Relaxed surfaces of Y2HfO5 (Cmcm)

Miller indices refer to the conventional cell with roughly a = 4.1 Å, b = 11.2 Å, c = 10.8 Å. A slab's termination, or an adsorbate's site, needn't be the most stable one. Unless it was free, the lattice is the bulk crystal's, which may come from another functional.

A (001) slab (2 Hf, 10 O and 4 Y atoms), relaxed in r2SCAN:
16
Lattice="4.0908 0 0 2.0454 5.5936 0 0 0 24.7" pbc="T T F"
Y 2.045 4.123 7.942
O 4.091 3.432 7.957
O 4.091 0.558 8.205
Hf 4.091 1.967 9.567
O 2.045 2.647 9.641
O 4.091 0.533 11.026
O 4.091 3.256 11.396
Y 2.045 4.028 11.688
Y 4.091 1.565 13.012
O 2.045 2.338 13.304
O 2.045 5.06 13.674
O 4.091 2.946 15.059
Hf 2.045 3.626 15.133
O 2.045 5.035 16.495
O 2.045 2.162 16.743
Y 4.091 1.47 16.758

A (001) slab with F added as an adsorbate (1 F, 4 Hf, 20 O and 8 Y atoms, net moment 1 μB), relaxed in r2SCAN with the first 22 atoms held:
33
Lattice="2.0454 5.5936 0 -8.1817 0 0 0 0 24.7" pbc="T T F"
O -4.091 3.432 6.707
O 0 3.432 6.707
Y -6.136 4.123 6.692
Y -2.045 4.123 6.692
O -4.091 0.558 6.955
O 0 0.558 6.955
Hf -4.091 1.967 8.317
Hf 0 1.967 8.317
O -6.136 2.647 8.391
O -2.045 2.647 8.391
O -4.091 0.533 9.776
O 0 0.533 9.776
O -4.091 3.256 10.146
O 0 3.256 10.146
Y -6.136 4.028 10.438
Y -2.045 4.028 10.438
Y -4.091 1.565 11.762
Y 0 1.565 11.762
O -6.136 2.338 12.054
O -2.045 2.338 12.054
O -6.136 5.06 12.424
O -2.045 5.06 12.424
O -4.096 2.884 13.792
O 0.007 3.005 13.818
Hf -6.143 3.497 13.825
Hf -2.039 3.628 13.897
O -6.011 5.282 14.794
O -2.094 5.11 15.191
O -2.06 2.207 15.464
O -6.108 2.383 15.542
Y -4.081 1.521 15.619
Y -0.002 1.632 15.845
F 0.008 1.094 17.792

A (001) slab with F added as an adsorbate (1 F, 4 Hf, 20 O and 8 Y atoms, net moment 1 μB), relaxed in r2SCAN with the first 22 atoms held:
33
Lattice="2.0454 5.5936 0 -8.1817 0 0 0 0 24.7" pbc="T T F"
O -4.091 3.432 6.707
O 0 3.432 6.707
Y -6.136 4.123 6.692
Y -2.045 4.123 6.692
O -4.091 0.558 6.955
O 0 0.558 6.955
Hf -4.091 1.967 8.317
Hf 0 1.967 8.317
O -6.136 2.647 8.391
O -2.045 2.647 8.391
O -4.091 0.533 9.776
O 0 0.533 9.776
O -4.091 3.256 10.146
O 0 3.256 10.146
Y -6.136 4.028 10.438
Y -2.045 4.028 10.438
Y -4.091 1.565 11.762
Y 0 1.565 11.762
O -6.136 2.338 12.054
O -2.045 2.338 12.054
O -6.136 5.06 12.424
O -2.045 5.06 12.424
O -0.02 2.912 13.809
Hf -6.169 3.59 13.824
O -4.063 2.994 13.878
Hf -2.015 3.444 13.894
O -6.129 1.712 14.704
O -1.869 5.189 14.911
O -6.162 4.851 15.358
O -2.02 2.182 15.54
Y 0.21 1.302 15.663
Y -4.285 1.581 15.696
F -6.039 1.349 17.168

A (001) slab with F added as an adsorbate (1 F, 4 Hf, 20 O and 8 Y atoms, net moment 1 μB), relaxed in r2SCAN with the first 22 atoms held:
33
Lattice="2.0454 5.5936 0 -8.1817 0 0 0 0 24.7" pbc="T T F"
O -4.091 3.432 6.707
O 0 3.432 6.707
Y -6.136 4.123 6.692
Y -2.045 4.123 6.692
O -4.091 0.558 6.955
O 0 0.558 6.955
Hf -4.091 1.967 8.317
Hf 0 1.967 8.317
O -6.136 2.647 8.391
O -2.045 2.647 8.391
O -4.091 0.533 9.776
O 0 0.533 9.776
O -4.091 3.256 10.146
O 0 3.256 10.146
Y -6.136 4.028 10.438
Y -2.045 4.028 10.438
Y -4.091 1.565 11.762
Y 0 1.565 11.762
O -6.136 2.338 12.054
O -2.045 2.338 12.054
O -6.136 5.06 12.424
O -2.045 5.06 12.424
O -0.015 2.836 13.754
O -4.088 2.851 13.769
Hf -6.131 3.598 13.862
Hf -2.058 3.601 13.885
F 0.877 5.001 15.018
O -5.078 4.924 15.209
O -2.19 5.039 15.217
Y -0.003 1.325 15.342
Y -4.114 1.468 15.514
O -2.027 2.137 15.479
O -6.189 2.21 15.479

A (001) slab (4 Hf, 20 O and 8 Y atoms), relaxed in r2SCAN with the first 22 atoms held:
32
Lattice="2.0454 5.5936 0 -8.1817 0 0 0 0 24.7" pbc="T T F"
O -4.091 3.432 6.707
O 0 3.432 6.707
Y -6.136 4.123 6.692
Y -2.045 4.123 6.692
O -4.091 0.558 6.955
O 0 0.558 6.955
Hf -4.091 1.967 8.317
Hf 0 1.967 8.317
O -6.136 2.647 8.391
O -2.045 2.647 8.391
O -4.091 0.533 9.776
O 0 0.533 9.776
O -4.091 3.256 10.146
O 0 3.256 10.146
Y -6.136 4.028 10.438
Y -2.045 4.028 10.438
Y -4.091 1.565 11.762
Y 0 1.565 11.762
O -6.136 2.338 12.054
O -2.045 2.338 12.054
O -6.136 5.06 12.424
O -2.045 5.06 12.424
O -4.091 2.944 13.809
O 0 2.944 13.809
Hf -6.135 3.623 13.882
Hf -2.045 3.623 13.883
O -6.142 5.028 15.247
O -2.058 5.028 15.246
Y -4.085 1.464 15.504
Y 0.006 1.464 15.504
O -6.131 2.153 15.488
O -2.041 2.153 15.487
